Relaxed surfaces of Ru2O5 (P42/mnm)

Miller indices refer to the conventional cell with roughly a = 11.0 Å, c = 3.0 Å. A slab's termination, or an adsorbate's site, needn't be the most stable one. Unless it was free, the lattice is the bulk crystal's, which may come from another functional.

A (110) slab (80 O and 32 Ru atoms), relaxed in r2SCAN:
112
Lattice="5.9676 0 0 0 15.3726 0 0 0 29.7926" pbc="T T F"
O 1.492 4.213 7.056
O 1.492 11.1 7.185
Ru 1.492 4.762 8.624
O 0.004 5.99 8.599
O 2.98 5.99 8.599
O 2.999 9.321 8.653
O 5.952 9.321 8.653
O 1.492 1.539 8.767
O 4.476 1.525 8.769
Ru 1.492 10.544 8.758
O 1.492 13.793 8.783
O 4.476 13.823 8.785
Ru 4.476 5.014 9.164
Ru 4.476 10.315 9.18
O 0.001 3.702 9.367
O 2.983 3.702 9.367
O 3.006 11.648 9.412
O 5.945 11.648 9.412
Ru 0 1.767 9.916
Ru 2.984 1.767 9.916
Ru 2.986 13.574 9.931
Ru 5.965 13.574 9.931
O 0.006 15.363 10.429
O 2.978 15.363 10.429
O 1.492 5.482 10.927
O 4.476 5.518 10.933
O 1.492 9.896 10.928
O 4.476 9.863 10.967
O 1.492 2.202 11.183
O 4.476 2.233 11.173
O 4.476 13.136 11.199
O 1.492 13.152 11.203
O 0.037 7.688 11.707
O 2.947 7.688 11.707
Ru 0.04 5.896 12.208
Ru 2.944 5.896 12.208
Ru 0.035 9.472 12.226
Ru 2.949 9.472 12.226
O 0.005 3.986 12.686
O 2.979 3.986 12.686
O 0.005 11.38 12.714
O 2.979 11.38 12.714
Ru 1.492 2.695 13.088
Ru 4.476 2.712 13.1
Ru 1.492 12.672 13.111
Ru 4.476 12.658 13.122
O 2.988 1.56 13.33
O 5.963 1.56 13.33
O 4.476 6.136 13.329
O 4.476 9.225 13.346
O 1.492 6.145 13.383
O 1.492 9.218 13.392
O 2.987 13.809 13.351
O 5.964 13.809 13.351
O 1.492 3.192 14.88
O 4.476 3.193 14.888
O 1.492 12.18 14.905
O 4.476 12.181 14.913
O 0.003 1.564 16.441
O 2.981 1.564 16.441
O 1.492 6.147 16.447
O 4.476 6.154 16.4
O 4.476 9.228 16.41
O 1.492 9.237 16.464
O 0.004 13.813 16.463
O 2.98 13.813 16.463
Ru 1.492 2.715 16.67
Ru 4.476 2.701 16.681
Ru 1.492 12.661 16.693
Ru 4.476 12.678 16.704
O 2.989 3.993 17.078
O 5.963 3.993 17.078
O 2.988 11.387 17.106
O 5.963 11.387 17.106
Ru 3.019 5.901 17.567
Ru 5.933 5.901 17.567
Ru 3.023 9.477 17.584
Ru 5.928 9.477 17.584
O 3.021 7.685 18.085
O 5.931 7.685 18.085
O 1.492 2.236 18.593
O 4.476 2.22 18.59
O 1.492 13.14 18.619
O 4.476 13.17 18.609
O 1.492 5.51 18.826
O 4.476 5.477 18.864
O 1.492 9.855 18.86
O 4.476 9.891 18.866
O 2.99 0.01 19.363
O 5.961 0.01 19.363
Ru 0.002 1.798 19.861
Ru 2.982 1.798 19.861
Ru 0 13.605 19.876
Ru 2.984 13.605 19.876
O 0.023 3.725 20.381
O 2.961 3.725 20.381
O 2.985 11.671 20.425
O 5.967 11.671 20.425
Ru 1.492 5.057 20.613
Ru 1.492 10.359 20.629
O 1.492 1.55 21.008
O 4.476 1.579 21.009
Ru 4.476 4.829 21.034
O 1.492 13.848 21.023
O 4.476 13.834 21.025
O 0.015 6.051 21.139
O 2.969 6.051 21.139
O 2.987 9.383 21.194
O 5.964 9.383 21.194
Ru 4.476 10.611 21.168
O 4.476 4.273 22.608
O 4.476 11.159 22.737

A (301) slab (100 O and 40 Ru atoms, net moment 1.1 μB), relaxed in r2SCAN with the first 56 atoms held:
140
Lattice="10.8701 0 0 0 14.0814 0 0 0 25.972" pbc="T T F"
O 10.842 5.893 10.926
O 5.463 12.934 10.926
O 1.05 3.418 11.031
Ru 4.779 5.848 10.963
O 4.385 10.459 11.031
Ru 0.656 12.888 10.963
Ru 8.617 0.989 11.1
Ru 7.688 8.029 11.1
O 1.264 0.684 11.35
O 4.172 7.725 11.35
O 3.153 5.153 11.536
O 2.282 12.194 11.536
O 3.241 2.465 11.817
O 2.194 9.505 11.817
O 7.629 2.422 11.852
O 8.676 9.462 11.852
O 8.588 6.774 12.133
O 7.717 13.815 12.133
O 9.607 4.202 12.318
O 6.699 11.243 12.318
O 9.82 1.468 12.638
Ru 2.253 3.898 12.569
O 6.485 8.508 12.638
Ru 3.182 10.938 12.569
O 5.407 6.034 12.743
Ru 10.214 6.079 12.705
O 0.028 13.074 12.743
Ru 6.091 13.12 12.705
O 5.463 0.749 13.229
O 10.842 7.79 13.229
Ru 0.656 0.704 13.267
O 1.05 5.315 13.334
Ru 4.779 7.744 13.267
O 4.385 12.356 13.334
Ru 8.617 2.885 13.403
Ru 7.688 9.926 13.403
O 1.264 2.581 13.654
O 4.172 9.621 13.654
O 2.282 0.009 13.839
O 3.153 7.05 13.839
O 3.241 4.361 14.12
O 2.194 11.402 14.12
O 7.629 4.318 14.155
O 8.676 11.359 14.155
O 7.717 1.63 14.436
O 8.588 8.671 14.436
O 9.607 6.099 14.622
O 6.699 13.14 14.622
O 9.82 3.364 14.941
Ru 2.253 5.794 14.873
O 6.485 10.405 14.941
Ru 3.182 12.835 14.873
O 0.028 0.89 15.046
Ru 6.091 0.935 15.009
O 5.407 7.931 15.046
Ru 10.214 7.976 15.009
O 9.631 2.688 6.764
O 2.397 6.644 6.825
O 6.674 9.729 6.764
O 3.038 13.685 6.825
O 9.732 0.221 7.862
O 6.574 7.262 7.862
Ru 10.283 2.048 8.168
O 6.306 4.508 8.202
Ru 6.022 9.089 8.168
O 10 11.549 8.202
Ru 3.083 6.994 8.301
Ru 2.352 14.034 8.301
O 1.23 1.534 8.457
O 4.205 8.575 8.457
O 0.053 3.916 8.672
O 5.382 10.957 8.672
Ru 7.411 5.99 8.856
Ru 8.894 13.031 8.856
O 5.768 1.868 8.978
O 10.537 8.908 8.978
Ru 5.149 3.416 9.104
O 4.178 5.773 9.073
Ru 0.286 10.457 9.104
O 1.257 12.814 9.073
O 3.312 3.224 9.155
O 2.123 10.264 9.155
O 7.77 0.444 9.565
O 8.535 7.484 9.565
O 3.414 0.513 9.7
O 8.625 4.867 9.651
O 2.021 7.554 9.7
O 7.68 11.908 9.651
O 9.598 2.294 9.909
O 6.707 9.335 9.909
Ru 2.272 2.001 10.264
Ru 3.163 9.042 10.264
Ru 10.254 4.207 10.351
O 6.472 6.567 10.384
Ru 6.052 11.248 10.351
O 9.833 13.608 10.384
O 5.527 4.044 10.768
O 10.778 11.085 10.768
O 5.343 2.739 15.204
O 0.092 9.78 15.204
O 4.398 0.216 15.588
Ru 0.617 2.576 15.621
O 1.037 7.256 15.588
Ru 4.819 9.617 15.621
Ru 8.598 4.782 15.708
Ru 7.707 11.822 15.708
O 1.272 4.489 16.063
O 4.163 11.529 16.063
O 2.245 1.916 16.321
O 7.456 6.269 16.272
O 3.19 8.956 16.321
O 8.85 13.31 16.272
O 3.1 6.339 16.407
O 2.335 13.38 16.407
O 7.558 3.559 16.817
O 8.747 10.6 16.817
O 6.692 1.009 16.899
Ru 5.721 3.367 16.868
O 9.613 8.05 16.899
Ru 10.584 10.408 16.868
O 5.102 4.915 16.994
O 0.333 11.956 16.994
Ru 3.459 0.793 17.116
Ru 1.976 7.833 17.116
O 10.817 2.866 17.3
O 5.489 9.907 17.3
O 9.64 5.248 17.515
O 6.665 12.289 17.515
Ru 8.518 6.83 17.671
Ru 7.787 13.871 17.671
O 4.565 2.275 17.77
Ru 0.587 4.735 17.804
O 0.871 9.315 17.77
Ru 4.848 11.775 17.804
O 1.139 6.562 18.11
O 4.296 13.602 18.11
O 8.473 0.139 19.147
O 7.832 7.18 19.147
O 1.239 4.095 19.208
O 4.196 11.135 19.208

A (110) slab (40 O and 16 Ru atoms), relaxed in r2SCAN with the first 21 atoms held:
56
Lattice="2.9838 0 0 0 15.3726 0 0 0 28.2606" pbc="T T F"
O 0 3.994 11.157
O 0 11.379 11.157
Ru 1.492 2.713 11.578
Ru 1.492 12.659 11.578
O 0 1.571 11.832
O 1.492 6.154 11.793
O 1.492 9.218 11.793
O 0 13.801 11.832
O 1.492 3.227 13.364
O 1.492 12.146 13.364
O 0 1.571 14.896
O 1.492 6.154 14.936
O 1.492 9.218 14.936
O 0 13.801 14.896
Ru 1.492 2.713 15.15
Ru 1.492 12.659 15.15
O 0 3.994 15.571
O 0 11.379 15.571
Ru 0 5.9 16.078
Ru 0 9.472 16.078
O 0 7.686 16.591
O 0 5.865 6.86
O 0 9.508 6.86
O 1.492 1.481 7.26
O 1.492 13.892 7.26
Ru 1.492 4.948 7.573
Ru 1.492 10.425 7.573
O 0 3.667 7.796
O 0 11.707 7.796
Ru 0 1.759 8.399
Ru 0 13.614 8.399
O 0 0 8.99
O 1.492 5.509 9.328
O 1.492 9.864 9.328
O 1.492 2.235 9.657
O 1.492 13.138 9.657
O 0 7.686 10.139
Ru 0 5.905 10.667
Ru 0 9.468 10.667
O 1.492 2.195 17.05
O 1.492 13.178 17.05
O 1.492 5.476 17.332
O 1.492 9.897 17.332
O 0 0 17.92
Ru 0 1.804 18.324
Ru 0 13.569 18.324
O 0 3.777 18.762
O 0 11.596 18.762
Ru 1.492 4.916 19.392
O 0 6.127 19.388
O 0 9.247 19.387
Ru 1.492 10.457 19.392
O 1.492 1.636 19.478
O 1.492 13.738 19.478
O 1.492 4.447 20.985
O 1.492 10.925 20.985

A (100) slab (20 O and 8 Ru atoms, net moment 2.1 μB), relaxed in r2SCAN:
28
Lattice="2.9838 0 0 0 10.8701 0 0 0 25.2344" pbc="T T F"
O 0 2.408 7.236
Ru 1.492 3.298 8.033
O 1.492 6.903 7.967
O 0 4.605 8.078
Ru 0 6.408 9.068
O 0 0.294 9.394
O 1.492 2.571 9.626
O 1.492 5.675 10.037
O 0 7.93 10.087
Ru 1.492 0.783 10.455
O 1.492 9.916 11.307
O 0 1.361 11.66
Ru 0 8.665 11.794
O 1.492 7.637 12.311
O 1.492 3.234 12.923
Ru 0 2.205 13.441
O 0 9.509 13.575
O 1.492 0.954 13.927
Ru 1.492 10.087 14.779
O 0 2.94 15.148
O 1.492 5.195 15.198
O 1.492 8.299 15.608
O 0 10.576 15.841
Ru 0 4.462 16.166
O 0 6.266 17.156
Ru 1.492 7.572 17.201
O 1.492 3.968 17.268
O 0 8.463 17.999

A (111) slab (80 O and 32 Ru atoms), relaxed in r2SCAN:
112
Lattice="11.2722 0 0 0.7898 11.2445 0 0 0 25.4372" pbc="T T F"
O 9.307 5.637 7.183
O 6.274 8.889 7.182
O 3.631 0.932 7.629
O 1.18 3.556 7.627
O 6.675 6.222 7.632
O 9.645 0.562 7.7
O 1.235 9.584 7.701
O 7.046 0.44 7.816
O 0.932 6.999 7.817
O 8.374 3.093 7.945
O 3.671 8.138 7.945
Ru 10.708 6.136 8.124
Ru 6.871 10.253 8.123
Ru 7.688 4.754 8.276
Ru 5.28 7.336 8.275
O 1.214 1.132 8.802
Ru 8.67 1.397 8.807
Ru 2.001 8.552 8.808
Ru 2.94 0.448 9.076
Ru 0.652 2.901 9.075
O 6.186 4.022 9.24
O 4.445 5.89 9.24
O 10.991 4.768 9.319
O 5.526 10.63 9.318
O 9.929 6.946 9.573
O 7.624 9.418 9.572
O 10.214 2.232 9.713
O 2.942 10.034 9.713
O 8.285 4.903 10.043
O 5.471 7.922 10.042
O 8.624 0.155 10.229
O 0.759 8.593 10.23
O 7.6 2.239 10.558
O 2.765 7.425 10.558
O 3.189 1.053 10.778
O 1.273 3.107 10.777
Ru 9.992 5.561 10.931
Ru 6.247 9.578 10.93
Ru 6.721 3.963 11.019
Ru 4.424 6.427 11.019
O 0.571 0.532 11.395
O 6.084 5.672 11.454
O 11.663 6.174 11.456
O 6.975 11.203 11.457
Ru 10.988 2.155 11.585
Ru 2.92 10.81 11.585
Ru 7.776 0.775 11.783
Ru 1.318 7.703 11.784
O 10.099 3.873 11.913
O 4.571 9.803 11.913
O 5.42 3.082 11.98
O 3.454 5.191 11.98
O 8.986 6.14 12.313
O 6.754 8.534 12.312
O 9.434 1.426 12.562
O 2.084 9.31 12.563
O 7.582 3.929 12.875
O 4.45 7.288 12.874
O 11.052 8.064 13.125
O 8.819 10.459 13.124
O 2.29 0.164 13.458
O 6.917 1.481 13.524
O 0.324 2.273 13.457
O 1.962 6.796 13.524
Ru 9.24 4.579 13.654
Ru 5.216 8.896 13.653
Ru 6.028 3.199 13.852
Ru 3.613 5.789 13.852
O 5.172 4.822 14.042
O 10.83 5.396 13.981
O 6.142 10.425 13.981
O 11.721 10.926 13.984
Ru 10.294 1.391 14.418
Ru 2.109 10.171 14.418
Ru 11.558 7.02 14.507
Ru 7.813 11.038 14.506
O 4.471 2.247 14.66
O 2.555 4.301 14.659
O 9.416 3.115 14.879
O 3.768 9.174 14.879
O 8.392 5.199 15.208
O 5.775 8.006 15.208
O 8.73 0.451 15.395
O 1.062 8.677 15.395
O 6.801 3.122 15.725
O 3.591 6.565 15.724
O 10.182 7.18 15.866
O 7.877 9.653 15.865
O 6.025 0.586 16.119
O 1.007 5.968 16.119
O 10.829 1.332 16.197
O 2.088 10.709 16.198
Ru 5.092 2.453 16.362
Ru 2.804 4.906 16.361
Ru 8.345 3.957 16.63
O 4.53 4.223 16.636
Ru 4.533 8.046 16.629
Ru 9.328 0.6 17.161
Ru 1.253 9.262 17.162
Ru 10.935 6.346 17.314
Ru 7.097 10.462 17.313
O 8.641 2.261 17.492
O 2.862 8.46 17.492
O 9.97 4.914 17.621
O 5.602 9.599 17.62
O 7.37 4.792 17.737
O 5.298 7.015 17.736
O 4.564 1.798 17.81
O 2.113 4.422 17.808
O 11.131 10.376 17.805
O 11.531 7.709 18.255
O 8.499 10.961 18.254

A (221) slab (100 O and 40 Ru atoms, net moment 7.2 μB), relaxed in r2SCAN with the first 52 atoms held:
140
Lattice="12.4004 0 0 2.8718 12.0633 0 0 0 26.682" pbc="T T F"
O 11.651 1.361 11.199
O 4.022 11.019 11.199
O 13.729 10.844 11.362
Ru 10.068 0.434 11.677
Ru 2.754 9.694 11.677
O 11.452 7.043 11.924
O 9.504 9.51 11.924
O 9.2 2.178 11.988
O 4.249 8.446 11.988
O 13.903 8.17 12.07
O 11.167 11.633 12.07
O 10.811 4.427 12.163
O 6.81 9.492 12.163
O 6.454 2.285 12.255
O 13.372 5.473 12.338
O 3.718 5.749 12.255
O 8.421 11.741 12.338
O 8.117 4.409 12.402
O 6.169 6.875 12.402
Ru 4.682 1.422 12.648
Ru 2.467 4.225 12.648
O 3.893 3.075 12.963
O 3.098 0.495 13.126
O 1.199 2.899 13.126
Ru 11.6 5.705 13.258
Ru 8.236 9.963 13.258
Ru 7.95 2.821 13.424
Ru 4.586 7.08 13.424
O 10.215 0.226 13.556
O 2.586 9.885 13.556
O 12.293 9.71 13.719
Ru 13.718 8.56 14.034
Ru 11.504 11.363 14.034
O 7.764 1.043 14.344
O 10.016 5.909 14.281
O 2.813 7.312 14.344
O 8.068 8.375 14.281
O 12.467 7.035 14.427
O 9.731 10.499 14.427
O 9.375 3.293 14.519
O 5.375 8.357 14.519
O 5.018 1.151 14.612
O 2.282 4.615 14.612
O 11.936 4.339 14.694
O 6.985 10.607 14.694
O 6.681 3.275 14.758
O 4.733 5.741 14.758
Ru 3.246 0.288 15.005
Ru 1.031 3.091 15.005
O 2.457 1.941 15.32
O 12.163 1.765 15.483
O 4.534 11.424 15.483
O 8.408 3.178 6.976
O 13.938 7.293 7.146
O 10.748 5.131 7.164
O 11.412 11.598 7.195
O 6.767 8.338 7.413
O 3.966 8.044 7.674
O 6.761 5.549 7.775
O 13.561 9.888 7.898
Ru 7.357 3.896 8.045
Ru 5.276 6.884 8.007
O 5.29 11.505 8.207
O 12.445 2.517 8.291
O 5.943 2.79 8.401
O 4.143 5.381 8.393
Ru 1.974 8.089 8.535
Ru 12.344 11.055 8.477
Ru 11.006 4.918 8.791
Ru 7.353 9.261 8.791
O 15.042 11.851 8.905
O 8.521 10.495 9.146
Ru 11.604 1.506 9.332
Ru 4.189 10.911 9.309
O 9.818 0.543 9.559
O 10.509 3.279 9.597
O 12.401 5.632 9.621
O 12.902 8.206 9.629
O 3.041 9.339 9.693
O 5.801 9.622 9.718
O 11.096 10.427 9.68
O 7.782 3.463 9.831
O 9.589 5.448 9.896
O 2.411 6.735 9.891
O 5.239 6.897 9.897
O 6.832 0.78 10.106
O 7.634 8.003 10.079
Ru 3.915 5.367 10.271
Ru 6.066 2.443 10.358
O 5.246 4.126 10.566
O 2.587 4.111 10.736
O 4.354 1.541 10.8
Ru 9.784 11.124 10.865
Ru 13.076 6.851 10.953
Ru 9.362 3.95 11.083
Ru 6.005 8.243 11.139
Ru 10.18 4.542 15.543
Ru 6.824 8.834 15.599
Ru 3.109 5.933 15.729
Ru 6.401 1.661 15.817
O 13.598 8.674 15.946
O 11.832 11.243 15.882
O 10.939 8.658 16.116
Ru 10.119 10.342 16.324
Ru 12.27 7.417 16.412
O 8.551 4.782 16.603
O 9.353 12.004 16.576
O 10.946 5.887 16.785
O 13.775 6.05 16.791
O 6.597 7.337 16.786
O 8.404 9.322 16.851
O 5.09 2.358 17.002
O 10.385 3.163 16.964
O 13.145 3.446 16.989
O 3.495 0.178 17.123
O 3.284 4.578 17.053
O 3.785 7.152 17.061
O 5.676 9.506 17.085
Ru 4.582 11.278 17.35
Ru 11.996 1.873 17.373
O 7.664 2.29 17.537
O 1.143 0.934 17.777
Ru 8.833 3.523 17.891
Ru 5.179 7.867 17.891
Ru 1.811 4.695 18.147
Ru 3.842 1.73 18.205
O 12.043 7.403 18.289
O 10.243 9.995 18.281
O 3.741 10.267 18.391
O 10.896 1.28 18.475
Ru 8.828 8.888 18.637
Ru 10.909 5.901 18.676
O 2.625 2.897 18.784
O 9.424 7.235 18.908
O 12.219 4.74 19.008
O 9.419 4.447 19.269
O 4.774 1.187 19.487
O 2.247 5.492 19.536
O 5.437 7.654 19.518
O 7.777 9.607 19.706

A (310) slab (80 O and 32 Ru atoms, net moment 7.8 μB), relaxed in r2SCAN:
112
Lattice="2.9838 0 0 0 34.3742 0 0 0 30.8985" pbc="T T F"
O 0 25.52 6.897
O 1.492 20.727 7.118
O 0 16.213 7.525
O 0 18.548 7.826
Ru 1.492 25.978 7.963
Ru 1.492 17.267 8.091
Ru 0 20.549 8.314
O 0 27.008 8.766
O 0 22.287 8.87
O 1.492 24.6 9.185
O 1.492 29.201 9.343
O 1.492 20.093 9.437
O 1.492 16.939 9.808
O 0 14.678 10.244
Ru 0 23.607 10.181
Ru 0 28.404 10.197
O 1.492 9.942 10.646
O 1.492 0.683 10.921
O 1.492 27.365 11.05
O 1.492 31.816 10.954
Ru 1.492 15.462 11.115
O 1.492 22.846 11.058
O 0 25.072 11.477
O 0 29.648 11.575
O 0 5.546 11.695
O 0 7.898 11.69
Ru 0 9.947 11.855
Ru 1.492 6.665 12.121
O 0 11.755 12.145
O 0 16.375 12.085
Ru 0 31.434 12.06
Ru 1.492 0.321 12.542
O 1.492 14.072 12.458
O 1.492 18.581 12.48
Ru 1.492 25.998 12.473
O 0 33.399 12.548
O 1.492 9.679 13.038
O 0 1.382 13.135
O 0 26.875 13.24
Ru 0 13.121 13.409
Ru 0 17.872 13.387
O 1.492 31.178 13.37
O 1.492 21.337 13.843
O 1.492 24.695 13.796
O 1.492 6.544 13.87
O 1.492 12.383 14.294
O 1.492 16.91 14.325
O 0 4.305 14.364
O 0 19.223 14.626
O 1.492 34.156 14.601
O 0 14.596 14.714
Ru 0 21.056 14.995
O 0 29.581 14.966
Ru 1.492 5.097 15.22
Ru 1.492 30.702 15.288
O 0 22.976 15.382
O 0 32.023 15.517
Ru 1.492 24.297 15.611
Ru 1.492 15.527 15.678
O 0 25.418 15.933
Ru 0 33.943 15.903
O 0 6.028 16.185
O 0 1.401 16.272
O 1.492 20.843 16.298
O 0 16.32 16.534
O 1.492 3.715 16.574
O 1.492 8.241 16.605
O 1.492 14.08 17.029
O 1.492 30.304 17.103
O 1.492 33.662 17.056
Ru 0 2.753 17.512
Ru 0 7.503 17.49
O 1.492 23.82 17.528
O 0 28.124 17.659
O 0 19.242 17.764
O 1.492 10.946 17.86
O 1.492 2.043 18.419
O 1.492 6.553 18.44
Ru 1.492 20.303 18.357
O 0 21.6 18.35
Ru 1.492 29.001 18.426
O 0 4.249 18.813
O 0 8.869 18.753
Ru 1.492 13.96 18.778
Ru 0 23.565 18.838
Ru 0 10.678 19.044
O 0 12.727 19.208
O 0 15.078 19.203
O 0 25.351 19.323
O 0 29.927 19.422
Ru 1.492 5.162 19.784
O 1.492 27.634 19.849
O 1.492 32.153 19.841
O 1.492 23.183 19.944
O 1.492 19.941 19.978
O 1.492 10.682 20.252
O 0 5.946 20.655
Ru 0 26.595 20.701
Ru 0 31.392 20.718
O 1.492 3.686 21.09
O 1.492 0.531 21.461
O 1.492 25.798 21.556
O 1.492 30.399 21.714
O 0 32.712 22.028
O 0 27.991 22.132
Ru 0 0.075 22.584
Ru 1.492 3.358 22.808
Ru 1.492 29.021 22.936
O 0 2.077 23.072
O 0 4.411 23.374
O 1.492 34.272 23.78
O 0 29.478 24.002

A (410) slab (100 O and 40 Ru atoms, net moment 9.8 μB), relaxed in r2SCAN:
140
Lattice="2.9838 0 0 0 44.8185 0 0 0 31.4495" pbc="T T F"
O 0 36.958 6.78
O 1.492 41.488 6.806
O 0 1.459 7.028
O 0 39.253 7.303
Ru 1.492 37.952 7.444
Ru 0 41.199 7.979
Ru 1.492 1.818 8.132
O 0 42.877 8.696
O 0 2.77 9.025
O 1.492 37.462 9.122
O 1.492 40.639 9.054
O 1.492 0.333 9.222
O 1.492 30.422 9.316
O 0 35.171 9.348
O 1.492 4.9 9.801
O 0 25.945 9.945
Ru 0 44.071 10.122
O 0 28.287 10.159
Ru 1.492 35.872 10.287
Ru 1.492 27.019 10.471
Ru 0 30.311 10.519
Ru 0 4.029 10.579
O 1.492 43.233 10.926
O 0 32.084 10.979
O 1.492 2.915 11.332
O 0 36.693 11.337
O 0 0.593 11.546
O 1.492 34.364 11.498
O 1.492 7.358 11.653
O 1.492 29.931 11.672
O 1.492 10.587 11.927
O 1.492 38.855 11.929
O 0 5.142 12.065
O 1.492 26.738 12.202
Ru 0 33.331 12.36
O 1.492 19.794 12.49
O 0 24.463 12.531
Ru 1.492 1.423 12.623
Ru 0 6.873 12.717
Ru 0 38.066 12.767
O 0 15.313 13.14
O 1.492 32.517 13.175
O 0 17.657 13.334
O 0 8.781 13.39
Ru 1.492 25.198 13.44
O 0 2.226 13.468
Ru 1.492 10.073 13.506
O 1.492 41.475 13.547
O 1.492 37.021 13.612
Ru 1.492 16.391 13.659
Ru 0 19.68 13.692
O 1.492 0.003 13.819
O 0 34.682 13.794
O 1.492 6.493 13.997
O 0 39.297 14.126
O 0 11.073 14.197
O 0 21.453 14.158
O 0 26.057 14.464
O 1.492 23.727 14.698
Ru 0 41.086 14.668
O 1.492 19.3 14.846
Ru 1.492 35.524 14.837
O 1.492 28.222 15.091
O 0 42.96 15.236
O 0 4.751 15.434
O 1.492 16.125 15.392
O 1.492 9.341 15.505
Ru 0 22.687 15.548
Ru 1.492 44.254 15.589
O 0 13.853 15.69
O 0 36.238 15.759
Ru 1.492 5.838 15.861
Ru 0 27.404 15.902
O 1.492 40.75 15.944
O 0 0.521 16.015
O 1.492 33.967 16.058
O 0 7.131 16.214
O 1.492 21.869 16.358
Ru 1.492 14.567 16.613
O 1.492 30.791 16.604
Ru 0 9.005 16.782
O 1.492 26.364 16.751
O 0 24.034 16.986
O 0 10.794 17.324
O 0 28.639 17.291
O 0 39.018 17.252
O 1.492 43.598 17.452
O 1.492 5.269 17.63
O 0 15.41 17.655
O 1.492 13.07 17.838
Ru 0 30.411 17.757
Ru 1.492 33.7 17.791
O 1.492 8.616 17.902
Ru 1.492 40.018 17.943
O 0 3.047 17.982
Ru 1.492 24.893 18.009
O 0 32.435 18.115
O 0 41.31 18.059
O 1.492 17.574 18.274
O 0 34.778 18.309
Ru 0 12.026 18.682
Ru 0 43.219 18.732
Ru 1.492 3.85 18.826
O 0 25.628 18.918
O 1.492 30.297 18.96
Ru 0 16.76 19.09
O 1.492 23.354 19.248
O 0 0.131 19.385
O 1.492 11.236 19.521
O 1.492 39.505 19.522
O 1.492 20.16 19.777
O 1.492 42.733 19.796
O 0 4.68 19.904
O 1.492 15.727 19.951
O 1.492 2.357 20.117
O 0 13.398 20.113
O 1.492 6.858 20.523
O 0 18.007 20.47
Ru 0 1.244 20.871
Ru 0 19.78 20.93
Ru 1.492 23.073 20.978
Ru 1.492 14.219 21.162
Ru 0 6.021 21.328
O 0 21.805 21.291
O 0 24.147 21.505
O 1.492 0.373 21.648
O 0 14.921 22.101
O 1.492 19.669 22.134
O 1.492 4.94 22.228
O 1.492 12.629 22.327
O 0 2.502 22.424
O 1.492 9.452 22.395
O 0 7.214 22.753
Ru 1.492 3.455 23.318
Ru 0 8.893 23.47
Ru 1.492 12.139 24.006
O 0 10.838 24.146
O 0 3.814 24.421
O 1.492 8.603 24.644
O 0 13.134 24.669

A (210) slab (60 O and 24 Ru atoms, net moment 5.7 μB), relaxed in r2SCAN:
84
Lattice="2.9838 0 0 0 24.3063 0 0 0 29.9644" pbc="T T F"
O 0 16.031 6.873
Ru 1.492 16.672 7.84
O 1.492 11.373 7.894
O 0 17.829 8.446
O 1.492 20.087 8.657
O 0 9.346 8.965
O 0 6.996 9.094
Ru 0 11.401 9.103
O 1.492 1.81 9.249
O 1.492 15.538 9.29
O 0 13.208 9.358
Ru 1.492 8.135 9.459
Ru 0 19.441 9.629
O 1.492 22.925 9.822
O 1.492 11.143 10.287
Ru 0 14.724 10.436
O 1.492 18.555 10.641
O 0 20.89 10.789
Ru 1.492 1.72 10.908
Ru 0 22.731 10.976
O 0 0.442 11.129
O 1.492 8.128 11.208
O 0 2.863 11.318
O 1.492 14.116 11.425
O 0 16.38 11.476
O 0 5.974 12.004
Ru 1.492 17.47 12.289
O 1.492 22.692 12.311
Ru 1.492 6.883 12.74
O 0 18.471 12.884
O 1.492 1.524 13.026
O 0 7.942 13.554
O 1.492 10.181 13.563
O 1.492 16.432 13.827
O 0 21.382 14.153
Ru 0 1.533 14.345
O 1.492 5.726 14.288
Ru 1.492 22.542 14.281
O 0 23.882 14.285
O 0 3.399 14.4
O 1.492 13.135 14.436
Ru 0 9.637 14.58
Ru 0 4.946 15.385
O 1.492 1.449 15.528
O 0 11.185 15.565
Ru 0 13.051 15.619
O 1.492 8.858 15.677
O 0 15.008 15.679
Ru 1.492 16.348 15.683
O 0 17.508 15.811
O 1.492 22.458 16.137
O 1.492 4.403 16.401
O 0 6.642 16.41
O 1.492 13.06 16.939
O 0 20.419 17.081
Ru 1.492 7.701 17.224
O 1.492 16.198 17.653
Ru 1.492 21.42 17.675
O 0 8.61 17.96
O 1.492 0.468 18.539
O 0 22.51 18.488
O 0 11.72 18.647
O 1.492 6.456 18.757
O 0 14.142 18.835
Ru 0 16.159 18.989
Ru 1.492 12.864 19.057
O 0 18 19.176
O 1.492 20.335 19.324
Ru 0 24.166 19.528
O 1.492 3.441 19.677
O 1.492 15.965 20.143
Ru 0 19.449 20.335
Ru 1.492 6.449 20.505
O 0 1.376 20.606
O 1.492 12.774 20.715
O 1.492 23.352 20.674
Ru 0 3.182 20.862
O 0 7.587 20.87
O 0 5.238 20.999
O 1.492 18.803 21.308
O 0 21.061 21.518
O 1.492 3.211 22.07
Ru 1.492 22.218 22.125
O 0 22.859 23.092
